Relaxed point defects in Sr4Zr3O10 (Pbca)

Each is one defect in a periodic cell, named by the atoms that it adds and removes. Nearby atoms may have rearranged, and its site needn't be the most stable one. Unless it was free, the lattice is the bulk crystal's, which may come from another functional.

O in place of one Sr atom (O161Sr63Zr48, charge +1, atomic moments summing to 0.8 μB), loosely relaxed in r2SCAN:
272
Lattice="0 11.6633 0 -11.6338 5.8316 0 0 0 29.1255" pbc="T T T"
Zr -5.821 5.846 0.003
Zr -8.733 8.75 0.01
Zr -2.913 8.759 0.005
Zr -5.822 11.666 0.006
Zr -8.721 14.583 0.016
O -1.25 1.667 0.265
O -7.482 4.591 0.313
O -1.667 4.587 0.291
O -7.066 7.509 0.321
O -1.249 7.5 0.291
O -7.49 10.414 0.304
O -1.662 10.419 0.312
O -7.064 13.331 0.331
O -3.312 2.817 2.039
Sr -5.842 3.087 2.044
Sr -0.037 3.081 2.027
O -11.228 5.74 2.049
O -5.4 5.739 2.043
Sr -8.701 6.002 2.044
Sr -2.877 6.004 2.033
O -9.151 8.653 2.048
Sr -5.84 8.919 2.043
Sr -0.033 8.916 2.036
O -11.228 11.556 2.045
Sr -8.7 11.835 2.041
Sr -2.884 11.831 2.036
O -3.316 8.647 2.054
O -5.403 11.566 2.054
O -9.146 14.491 2.058
O -1.253 1.666 3.813
O -7.47 4.579 3.817
O -1.657 4.58 3.816
O -7.072 7.495 3.814
O -1.252 7.495 3.815
O -7.472 10.41 3.816
O -1.656 10.412 3.818
O -7.072 13.328 3.819
Zr -2.916 2.912 4.12
Zr -11.628 5.828 4.124
Zr -5.81 5.829 4.121
Zr -8.734 8.743 4.123
Zr -2.915 8.743 4.125
Zr -11.628 11.656 4.121
Zr -5.811 11.659 4.124
Zr -8.734 14.576 4.126
O -4.57 4.169 4.371
O -9.974 7.086 4.38
O -4.158 7.087 4.381
O -10.385 10.003 4.381
O -4.568 10.002 4.383
O -9.976 12.917 4.378
O -4.157 12.919 4.376
O -10.386 15.837 4.384
Sr -0.059 2.755 5.991
Sr -8.667 5.67 5.994
Sr -2.853 5.668 5.994
Sr -5.873 8.584 5.993
Sr -0.057 8.582 5.991
Sr -8.669 11.5 5.993
Sr -2.855 11.499 5.994
Sr -5.875 14.419 5.992
O -2.551 3.032 6.17
O -6.175 5.944 6.171
O -0.363 5.945 6.172
O -8.363 8.863 6.172
O -2.545 8.862 6.175
O -6.178 11.779 6.175
O -0.365 11.786 6.174
O -8.366 14.697 6.176
O -5.46 3.03 8.391
O -9.081 5.946 8.394
O -3.273 5.946 8.392
O -11.262 8.86 8.385
O -5.454 8.857 8.391
O -9.085 11.773 8.391
O -3.273 11.775 8.392
O -11.273 14.689 8.389
Sr -2.968 2.75 8.556
Sr -5.765 5.667 8.561
Sr -8.77 8.582 8.559
Sr -2.959 8.582 8.56
Sr -11.579 11.502 8.558
Sr -5.764 11.499 8.562
Sr -8.777 14.414 8.561
Sr -11.576 17.33 8.557
O -1.243 1.247 10.178
O -7.483 4.162 10.192
O -1.663 4.161 10.171
O -7.058 7.077 10.198
O -1.241 7.076 10.194
O -7.478 9.992 10.195
O -1.664 9.994 10.19
O -7.062 12.91 10.187
Zr -0.007 2.909 10.418
Zr -8.716 5.826 10.44
Zr -2.9 5.822 10.434
Zr -5.816 8.739 10.435
Zr -0.007 8.741 10.431
Zr -8.717 11.656 10.435
Zr -2.899 11.657 10.434
Zr -5.828 14.572 10.434
O -9.982 7.491 10.749
O -10.38 10.404 10.748
O -9.98 13.321 10.749
O -4.166 13.321 10.746
O -10.378 16.237 10.745
O -4.562 4.572 10.75
O -4.155 7.49 10.752
O -4.558 10.406 10.754
O -0.436 2.817 12.505
Sr -2.957 3.079 12.503
O -8.318 5.727 12.523
O -2.489 5.708 12.516
Sr -11.598 5.991 12.507
Sr -5.796 5.995 12.515
O -6.216 8.644 12.515
O -0.41 8.659 12.514
Sr -8.734 8.917 12.5
Sr -2.931 8.923 12.517
O -8.312 11.572 12.516
O -2.487 11.579 12.518
Sr -11.603 11.84 12.505
Sr -5.789 11.829 12.519
O -6.235 14.48 12.518
Sr -8.755 14.746 12.517
O -9.966 7.515 14.22
O -10.393 10.423 14.25
O -4.575 4.586 14.262
O -4.141 7.501 14.27
O -4.56 10.426 14.269
O -9.972 13.334 14.266
O -4.156 13.342 14.267
O -10.399 16.26 14.285
Zr -0.001 2.918 14.504
Zr -5.831 2.922 14.56
Zr -8.734 5.844 14.569
Zr -2.906 5.824 14.554
Zr -5.8 8.752 14.551
Zr -0.004 8.751 14.554
Zr -8.724 11.665 14.559
Zr -2.898 11.681 14.561
O -1.231 1.263 14.891
O -7.485 4.181 14.893
O -1.636 4.173 14.9
O -7.069 7.097 14.882
O -1.257 7.09 14.859
O -7.462 10.011 14.854
O -1.659 10.007 14.886
O -7.074 12.923 14.888
Sr -2.925 2.78 16.589
O -5.415 3.017 16.616
Sr -5.843 5.67 16.604
Sr -0.026 5.723 16.561
O -3.302 5.883 16.62
O -9.175 6.004 16.626
Sr -8.613 8.588 16.561
Sr -2.886 8.573 16.597
O -11.148 8.841 16.601
O -5.415 8.847 16.608
Sr -0.05 11.448 16.6
Sr -5.829 11.509 16.601
O -9.148 11.733 16.626
O -3.293 11.805 16.62
Sr -8.706 14.399 16.601
O -11.233 14.633 16.613
O -1.626 4.131 18.434
O -7.478 4.183 18.361
O -7.095 7.102 18.397
O -1.255 7.067 18.393
O -7.476 9.994 18.401
O -1.649 10.015 18.368
O -7.097 12.921 18.393
O -1.226 1.273 18.496
Zr -11.571 8.739 18.521
Zr -5.829 2.923 18.682
Zr -8.752 5.84 18.696
Zr -2.913 5.825 18.694
Zr -0.004 8.731 18.692
Zr -5.8 8.754 18.681
Zr -8.744 11.649 18.702
Zr -2.922 11.676 18.691
O -4.15 7.481 18.921
O -4.567 10.42 18.91
O -4.162 13.333 18.931
O -10.38 16.216 18.895
O -4.563 4.564 18.955
O -10.381 10.352 19.018
O -10.004 13.285 18.969
O -10.033 7.474 19.115
Sr -2.955 3.087 20.587
Sr -5.883 5.993 20.565
Sr -0.04 5.963 20.613
Sr -8.637 8.921 20.602
Sr -2.878 8.919 20.568
Sr -0.067 11.675 20.592
Sr -5.866 11.814 20.564
Sr -8.674 14.727 20.551
O -8.353 5.647 20.725
O -2.549 5.681 20.743
O -6.117 8.66 20.721
O -0.376 8.718 20.731
O -2.583 11.535 20.746
O -6.168 14.467 20.733
O -8.357 11.546 20.758
O -0.377 2.759 20.886
O -11.194 9.213 21.745
O -11.237 17.192 22.947
O -3.381 2.799 22.953
O -5.509 5.771 22.972
O -8.427 8.359 23.005
O -3.266 8.598 22.958
O -5.499 11.56 22.958
O -11.298 12.007 22.985
O -9.011 14.517 22.972
Sr -5.831 3.043 23.15
Sr -8.772 5.858 23.124
Sr -2.984 6.017 23.121
Sr -5.805 8.901 23.134
Sr -2.996 11.835 23.144
Sr -8.779 11.919 23.154
Sr -11.565 14.629 23.158
O -1.667 10.395 24.745
O -1.377 1.552 24.837
O -7.469 4.569 24.8
O -1.762 4.672 24.818
O -7.098 7.499 24.823
O -7.527 10.43 24.778
O -7.114 13.305 24.778
Zr -0.01 0.025 24.919
Zr -2.874 2.937 24.94
O -1.286 7.494 24.863
Zr -5.792 5.787 25.028
Zr -0.034 5.784 24.952
Zr -2.918 8.768 25.004
Zr -5.85 11.663 25.014
Zr -8.799 8.774 25.055
Zr -8.738 14.589 25.058
O -4.592 4.158 25.321
O -9.988 7.091 25.289
O -4.187 7.095 25.32
O -4.582 10.012 25.3
O -10.342 10.071 25.331
O -10.019 12.961 25.343
O -4.225 12.955 25.314
O -10.376 15.854 25.341
Sr -2.906 11.555 27.04
Sr -0.005 2.741 27.062
O -2.519 3.015 27.064
Sr -8.775 5.676 27.079
Sr -2.91 5.677 27.073
O -0.385 5.931 27.068
O -6.266 6.002 27.069
Sr -5.786 8.608 27.103
O -8.322 8.816 27.066
O -2.526 8.88 27.083
Sr -8.768 11.522 27.077
O -6.24 11.747 27.091
O -0.368 11.742 27.064
Sr -11.627 14.412 27.065
Sr -5.767 14.379 27.081
O -8.297 14.679 27.104
O -4.584 4.173 28.804
O -9.968 7.075 28.831
O -4.156 7.087 28.817
O -10.402 9.983 28.805
O -9.962 12.908 28.843
O -4.159 12.913 28.812
O -10.394 15.82 28.826
O -4.585 9.99 28.85
Zr -2.921 2.927 29.109
Zr -11.628 11.667 29.117
Zr -11.631 17.49 29.122

O in place of one Zr atom (O161Sr64Zr47, charge -2), loosely relaxed in r2SCAN:
272
Lattice="0 11.6633 0 -11.6338 5.8316 0 0 0 29.1255" pbc="T T T"
Zr -2.9 2.962 0.004
Zr -0.02 5.828 0.045
Zr -5.853 5.85 0.007
Zr -2.928 8.727 0.026
Zr -5.826 11.698 0.025
Zr -8.777 14.623 0.023
O -1.763 4.697 0.166
O -7.047 7.556 0.213
O -1.263 1.722 0.273
O -7.534 4.631 0.282
O -1.228 7.554 0.314
O -1.701 10.435 0.256
O -7.487 10.459 0.285
O -7.111 13.363 0.34
O -11.211 5.849 1.859
Sr -5.815 3.099 2.023
Sr -2.917 5.946 2.044
O -3.457 8.465 2.004
O -9.061 8.668 2.021
Sr -5.908 8.946 2.016
O -11.242 11.489 2.046
Sr -8.746 11.831 2.007
Sr -2.814 11.917 2.033
O -3.31 2.901 2.055
O -5.459 5.729 2.053
O -5.392 11.632 2.06
O -9.235 14.673 2.079
Sr -8.814 5.972 2.151
Sr -0.156 9.199 2.178
Sr -11.543 8.328 2.318
O -1.959 10.318 3.564
O -1.273 7.491 3.815
O -7.53 10.54 3.778
O -7.107 13.398 3.791
O -7.576 4.639 3.888
O -1.727 4.631 3.886
O -7.002 7.572 3.852
O -1.445 1.634 4.028
Zr -5.84 5.83 4.147
Zr -0.02 5.794 4.077
Zr -2.96 8.708 4.071
Zr -8.693 8.767 4.144
Zr -5.809 11.635 4.146
Zr -8.696 14.546 4.123
Zr -2.937 2.933 4.161
O -9.892 7.233 4.344
O -10.015 12.961 4.332
O -4.678 4.143 4.39
O -10.393 10.023 4.447
O -4.684 9.954 4.385
O -4.189 7.02 4.458
O -4.23 12.948 4.456
O -10.445 15.933 4.592
O -11.594 16.754 4.963
Sr -2.522 11.536 5.654
Sr -11.618 8.371 5.851
Sr -8.771 5.74 5.958
Sr -2.822 5.671 6.002
Sr -5.847 8.536 6.021
Sr -0.071 8.497 6.02
Sr -8.731 11.509 5.979
Sr -5.879 14.389 6.005
O -2.523 8.919 6.14
O -2.552 3.113 6.221
O -6.245 5.955 6.204
O -0.345 6.002 6.176
O -8.298 8.925 6.21
O -6.281 11.828 6.174
O -8.395 14.638 6.173
O -11.448 17.336 6.334
O -5.424 3.018 8.398
O -9.042 5.945 8.435
O -3.273 5.994 8.403
O -11.28 8.748 8.378
O -5.413 8.873 8.411
O -3.147 11.73 8.357
O -9.126 11.775 8.404
O -11.266 14.666 8.43
Sr -2.927 2.699 8.527
Sr -5.769 5.641 8.537
Sr -8.772 8.569 8.546
Sr -2.931 8.637 8.512
Sr -11.595 11.425 8.516
Sr -5.685 11.494 8.486
Sr -8.774 14.403 8.547
Sr -11.51 17.288 8.708
O -7.466 4.131 10.195
O -1.652 4.142 10.158
O -1.192 7.022 10.205
O -7.014 7.054 10.212
O -7.473 9.966 10.183
O -1.636 9.964 10.228
O -7.022 12.874 10.154
O -1.212 1.216 10.253
Zr -2.892 5.824 10.42
Zr -11.624 8.725 10.429
Zr -5.798 8.737 10.433
Zr -8.693 11.643 10.415
Zr -2.878 11.637 10.418
Zr -5.801 14.551 10.426
Zr -8.674 5.813 10.458
Zr -11.617 14.517 10.457
O -10.36 10.381 10.731
O -4.541 10.402 10.745
O -4.138 13.299 10.734
O -4.544 4.561 10.755
O -9.967 7.464 10.771
O -4.132 7.493 10.78
O -9.934 13.316 10.786
O -10.359 16.222 10.764
O -0.402 2.831 12.516
Sr -2.922 3.077 12.497
O -8.266 5.713 12.529
O -2.48 5.711 12.515
Sr -11.601 6 12.528
Sr -5.753 6.007 12.513
O -0.407 8.61 12.53
O -6.217 8.658 12.519
Sr -8.736 8.914 12.509
Sr -2.916 8.916 12.52
O -8.291 11.544 12.512
O -2.486 11.547 12.517
Sr -11.595 11.799 12.508
Sr -5.772 11.815 12.506
O -6.212 14.446 12.511
Sr -8.728 14.738 12.528
O -9.955 7.493 14.245
O -10.374 16.239 14.25
O -4.564 4.581 14.255
O -4.138 7.497 14.253
O -10.373 10.409 14.254
O -4.563 10.417 14.262
O -9.949 13.328 14.263
O -4.128 13.336 14.255
Zr -5.801 2.908 14.558
Zr -8.71 5.825 14.564
Zr -2.894 5.824 14.557
Zr -11.62 8.742 14.561
Zr -5.804 8.744 14.563
Zr -8.708 11.656 14.557
Zr -2.897 11.659 14.557
Zr -11.618 14.567 14.564
O -1.225 1.238 14.867
O -7.468 4.152 14.879
O -1.651 4.157 14.878
O -7.049 7.077 14.881
O -1.234 7.071 14.885
O -7.468 9.988 14.882
O -1.648 9.99 14.876
O -7.045 12.902 14.871
Sr -2.873 2.743 16.601
O -5.387 3.009 16.609
Sr -5.834 5.653 16.603
Sr -0.015 5.655 16.606
O -9.139 5.933 16.609
O -3.322 5.928 16.609
Sr -8.688 8.576 16.603
Sr -2.869 8.571 16.601
O -11.204 8.846 16.61
O -5.383 8.85 16.612
Sr -5.833 11.49 16.602
Sr -0.021 11.485 16.604
O -9.134 11.761 16.609
O -3.316 11.767 16.609
Sr -8.688 14.4 16.602
O -11.203 14.678 16.613
O -1.247 1.258 18.364
O -7.466 4.173 18.361
O -1.649 4.173 18.365
O -7.064 7.09 18.362
O -1.247 7.087 18.364
O -7.466 10.003 18.366
O -1.649 10.005 18.365
O -7.064 12.919 18.362
Zr -5.807 2.923 18.686
Zr -8.725 5.84 18.685
Zr -2.91 5.839 18.683
Zr -11.621 8.755 18.687
Zr -5.803 8.756 18.685
Zr -8.726 11.671 18.686
Zr -2.91 11.672 18.685
Zr -11.622 14.586 18.688
O -4.57 4.587 18.936
O -9.961 7.504 18.938
O -4.143 7.504 18.937
O -10.386 10.42 18.937
O -4.57 10.422 18.937
O -9.961 13.335 18.941
O -4.146 13.335 18.941
O -10.384 16.25 18.94
Sr -0.052 0.169 20.57
Sr -2.853 3.093 20.572
Sr -5.865 6.005 20.571
Sr -0.053 6.001 20.572
Sr -8.663 8.923 20.571
Sr -2.854 8.92 20.577
Sr -5.867 11.836 20.573
Sr -8.674 14.756 20.578
O -0.362 2.808 20.724
O -8.35 5.722 20.721
O -2.543 5.723 20.724
O -6.175 8.638 20.723
O -0.363 8.632 20.725
O -8.354 11.554 20.724
O -2.54 11.554 20.724
O -6.188 14.466 20.72
O -3.309 2.827 22.924
O -11.255 5.71 22.917
O -5.475 5.713 22.932
O -9.078 8.65 22.93
O -3.299 8.626 22.931
O -11.273 11.565 22.934
O -5.462 11.568 22.939
O -9.086 14.468 22.943
Sr -5.78 3.091 23.135
Sr -8.784 6.014 23.135
Sr -2.985 5.999 23.139
Sr -11.559 8.936 23.132
Sr -5.775 8.927 23.142
Sr -8.791 11.843 23.139
Sr -2.981 11.845 23.132
Sr -11.574 14.751 23.142
O -1.274 1.668 24.642
O -7.493 4.584 24.727
O -1.66 4.579 24.718
O -7.083 7.493 24.718
O -1.27 7.493 24.713
O -7.473 10.42 24.702
O -1.661 10.399 24.683
O -7.08 13.334 24.728
Zr -0.028 0.023 24.99
Zr -2.908 2.928 24.993
Zr -5.838 5.845 25.007
Zr -0.02 5.85 25.013
Zr -8.716 8.773 25.015
Zr -2.911 8.764 25.002
Zr -5.84 11.686 25.014
Zr -8.73 14.598 25.022
O -4.581 4.17 25.271
O -9.991 7.103 25.268
O -4.179 7.09 25.27
O -10.39 10.011 25.276
O -4.575 10.013 25.29
O -9.988 12.927 25.282
O -4.163 12.92 25.277
O -10.397 15.842 25.296
O -2.524 3.025 27.046
O -8.276 8.898 27.038
O -0.508 11.834 26.989
Sr -8.76 5.674 27.086
Sr -2.934 5.681 27.091
O -6.248 5.905 27.052
O -0.408 5.965 27.058
Sr -11.621 8.619 27.102
Sr -5.78 8.584 27.116
Sr -0.008 8.562 27.115
O -2.531 8.833 27.056
Sr -8.769 11.541 27.128
Sr -2.987 11.497 27.121
O -6.228 11.803 27.072
Sr -5.797 14.441 27.107
O -8.317 14.666 27.074
O -4.187 7.084 28.741
O -10.019 7.173 28.681
O -10.342 10.083 28.721
O -10.387 15.882 28.68
O -4.614 4.177 28.832
O -4.58 10.031 28.828
O -9.994 12.949 28.848
O -4.188 12.974 28.811
Zr -0.013 0.018 29.066
Zr -8.753 8.769 29.104

O in place of one Zr atom (O161Sr64Zr47, charge -1, atomic moments summing to 0.9 μB), loosely relaxed in r2SCAN:
272
Lattice="0 11.6633 0 -11.6338 5.8316 0 0 0 29.1255" pbc="T T T"
Zr -2.884 2.941 0.009
Zr -5.839 5.842 0.003
Zr -0.017 5.824 0.033
Zr -2.909 8.741 0.021
Zr -5.805 11.684 0.032
Zr -8.762 14.607 0.013
O -1.745 4.679 0.194
O -1.246 1.71 0.294
O -7.506 4.607 0.296
O -7.061 7.525 0.255
O -1.224 7.548 0.333
O -7.464 10.431 0.314
O -1.687 10.433 0.29
O -7.106 13.336 0.359
O -11.196 5.836 1.885
Sr -5.784 3.086 2
Sr -2.909 5.97 2.038
O -9.088 8.642 2.042
O -3.401 8.551 2.043
Sr -5.884 8.929 2.013
O -11.226 11.509 2.046
Sr -8.731 11.817 1.989
O -3.287 2.86 2.065
O -5.451 5.734 2.061
Sr -8.776 5.987 2.079
O -5.36 11.601 2.076
Sr -2.763 11.872 2.102
O -9.236 14.648 2.078
Sr -0.139 9.153 2.16
Sr -11.569 8.379 2.319
O -1.825 10.309 3.731
O -1.294 7.462 3.823
O -7.021 7.564 3.848
O -7.516 10.509 3.779
O -7.098 13.385 3.766
O -1.696 4.605 3.874
O -7.608 4.663 3.873
O -1.449 1.64 4.066
Zr -5.841 5.831 4.138
Zr -0.015 5.802 4.067
Zr -2.946 8.709 4.115
Zr -8.661 14.537 4.089
Zr -2.947 2.931 4.165
Zr -8.687 8.77 4.15
Zr -5.803 11.635 4.15
O -4.69 4.152 4.374
O -4.2 7.039 4.444
O -10.367 10.048 4.416
O -4.631 9.991 4.434
O -10.05 13.025 4.354
O -9.917 7.239 4.458
O -4.249 12.96 4.462
O -10.579 15.951 4.539
O -11.384 17.059 4.749
Sr -2.646 11.539 5.746
Sr -0.038 2.695 5.875
Sr -8.714 5.704 5.982
Sr -2.83 5.675 6.003
Sr -0.095 8.44 6.044
Sr -5.848 8.534 6.023
Sr -8.738 11.515 5.988
Sr -5.876 14.406 6.013
O -8.428 14.706 6.146
O -11.626 17.203 6.142
O -2.578 3.133 6.229
O -6.241 5.946 6.202
O -0.331 5.947 6.18
O -2.537 8.84 6.179
O -8.286 8.962 6.207
O -6.288 11.855 6.172
O -3.134 11.747 8.326
O -5.446 3.03 8.392
O -9.1 5.945 8.406
O -3.267 5.966 8.406
O -11.3 8.743 8.36
O -5.428 8.867 8.4
O -9.134 11.787 8.395
O -11.277 14.69 8.414
Sr -2.95 2.734 8.546
Sr -5.756 5.649 8.549
Sr -8.786 8.574 8.543
Sr -2.952 8.606 8.544
Sr -11.603 11.43 8.545
Sr -5.701 11.495 8.498
Sr -8.787 14.406 8.54
Sr -11.547 17.277 8.656
O -7.037 12.882 10.143
O -1.213 1.211 10.229
O -7.481 4.143 10.177
O -1.652 4.147 10.168
O -1.215 7.044 10.194
O -7.045 7.065 10.178
O -7.478 9.98 10.166
O -1.646 9.973 10.208
Zr -8.701 5.818 10.444
Zr -2.899 5.82 10.434
Zr -11.631 8.719 10.431
Zr -5.815 8.737 10.425
Zr -8.705 11.649 10.412
Zr -2.883 11.64 10.415
Zr -5.819 14.555 10.425
Zr -11.627 14.535 10.454
O -10.373 10.388 10.715
O -4.549 10.405 10.718
O -4.145 13.305 10.708
O -10.385 16.243 10.743
O -4.555 4.56 10.753
O -9.963 7.483 10.762
O -4.149 7.488 10.766
O -9.945 13.328 10.769
O -0.407 2.822 12.507
Sr -2.93 3.073 12.502
O -8.289 5.713 12.511
O -2.481 5.711 12.513
Sr -11.61 5.993 12.523
Sr -5.771 6.005 12.514
O -0.411 8.623 12.52
O -6.224 8.657 12.506
Sr -8.744 8.917 12.512
Sr -2.926 8.915 12.516
O -8.303 11.547 12.502
O -2.502 11.553 12.504
Sr -11.599 11.806 12.51
Sr -5.78 11.815 12.5
O -6.222 14.445 12.502
Sr -8.738 14.74 12.526
O -4.571 4.58 14.246
O -9.961 7.494 14.243
O -4.145 7.495 14.244
O -10.381 10.409 14.249
O -4.138 13.332 14.248
O -10.381 16.239 14.247
O -4.57 10.415 14.252
O -9.959 13.326 14.253
Zr -8.718 5.826 14.558
Zr -2.901 5.823 14.557
Zr -11.627 8.741 14.557
Zr -5.81 8.743 14.557
Zr -8.715 11.656 14.554
Zr -2.903 11.658 14.555
Zr -11.626 14.568 14.562
Zr -5.807 14.57 14.555
O -1.23 1.233 14.854
O -7.477 4.15 14.862
O -1.66 4.152 14.869
O -7.05 7.069 14.86
O -1.236 7.067 14.872
O -7.477 9.984 14.867
O -1.661 9.985 14.859
O -7.049 12.898 14.861
Sr -2.878 2.742 16.601
O -5.395 3.011 16.601
Sr -5.838 5.655 16.599
Sr -0.018 5.654 16.603
O -9.136 5.931 16.602
O -3.324 5.929 16.604
Sr -8.693 8.575 16.601
Sr -2.875 8.572 16.599
O -11.21 8.843 16.603
O -5.392 8.847 16.603
Sr -5.836 11.489 16.6
Sr -0.022 11.488 16.6
O -9.134 11.761 16.602
O -3.318 11.765 16.602
Sr -8.692 14.402 16.6
O -11.21 14.68 16.607
O -1.248 1.255 18.363
O -7.47 4.169 18.364
O -1.651 4.171 18.365
O -7.063 7.086 18.364
O -1.247 7.085 18.364
O -7.469 10.001 18.365
O -1.652 10.002 18.364
O -7.063 12.916 18.364
Zr -5.808 2.921 18.684
Zr -8.726 5.838 18.684
Zr -2.91 5.839 18.682
Zr -11.623 8.753 18.684
Zr -5.805 8.754 18.682
Zr -8.726 11.671 18.683
Zr -2.911 11.671 18.683
Zr -11.624 14.585 18.686
O -4.571 4.586 18.933
O -9.963 7.502 18.934
O -4.145 7.504 18.932
O -10.387 10.419 18.933
O -4.571 10.42 18.932
O -9.963 13.334 18.933
O -4.146 13.335 18.933
O -10.386 16.249 18.936
Sr -0.054 0.168 20.567
Sr -2.851 3.087 20.568
Sr -5.867 6.005 20.567
Sr -0.054 6.002 20.569
Sr -8.661 8.916 20.565
Sr -2.852 8.915 20.571
Sr -5.868 11.835 20.569
Sr -8.669 14.748 20.57
O -0.357 2.807 20.724
O -8.355 5.719 20.723
O -2.547 5.721 20.725
O -6.169 8.64 20.723
O -0.359 8.635 20.726
O -2.547 11.55 20.724
O -8.359 11.551 20.724
O -6.179 14.466 20.722
O -3.298 2.825 22.933
O -11.252 5.707 22.924
O -5.461 5.716 22.94
O -3.292 8.631 22.94
O -9.071 8.653 22.938
O -11.268 11.56 22.942
O -5.456 11.56 22.946
O -9.078 14.469 22.947
Sr -5.772 3.085 23.135
Sr -8.78 6.012 23.135
Sr -2.969 6.001 23.136
Sr -11.558 8.929 23.132
Sr -5.772 8.924 23.14
Sr -8.782 11.84 23.138
Sr -2.971 11.842 23.133
Sr -11.57 14.751 23.139
O -1.26 1.671 24.667
O -7.484 4.587 24.741
O -1.658 4.584 24.735
O -7.071 7.497 24.739
O -1.258 7.498 24.728
O -7.471 10.423 24.726
O -1.658 10.403 24.703
O -7.067 13.334 24.742
Zr -0.02 0.019 24.995
Zr -2.899 2.926 24.993
Zr -5.826 5.844 25.002
Zr -0.012 5.847 25.012
Zr -8.711 8.769 25.014
Zr -2.903 8.763 25.001
Zr -5.829 11.682 25.013
Zr -8.718 14.594 25.016
O -4.568 4.173 25.288
O -9.983 7.102 25.281
O -4.168 7.09 25.291
O -10.381 10.012 25.291
O -4.568 10.009 25.302
O -9.981 12.929 25.294
O -4.157 12.92 25.29
O -10.384 15.843 25.302
O -0.485 11.822 27.005
O -2.513 3.014 27.059
Sr -8.751 5.671 27.081
Sr -2.935 5.674 27.096
O -6.228 5.914 27.065
O -0.41 5.969 27.067
Sr -11.61 8.598 27.101
Sr -5.778 8.584 27.109
O -2.516 8.841 27.071
O -8.277 8.891 27.055
Sr -8.756 11.529 27.114
Sr -2.967 11.505 27.116
O -6.217 11.792 27.086
Sr -11.626 14.399 27.103
Sr -5.78 14.43 27.105
O -8.303 14.662 27.082
O -9.994 7.151 28.707
O -10.339 10.07 28.743
O -10.374 15.868 28.7
O -4.6 4.167 28.849
O -4.168 7.083 28.797
O -4.576 10.014 28.825
O -9.979 12.935 28.845
O -4.178 12.962 28.823
Zr -11.628 5.839 29.09
Zr -8.745 8.765 29.111
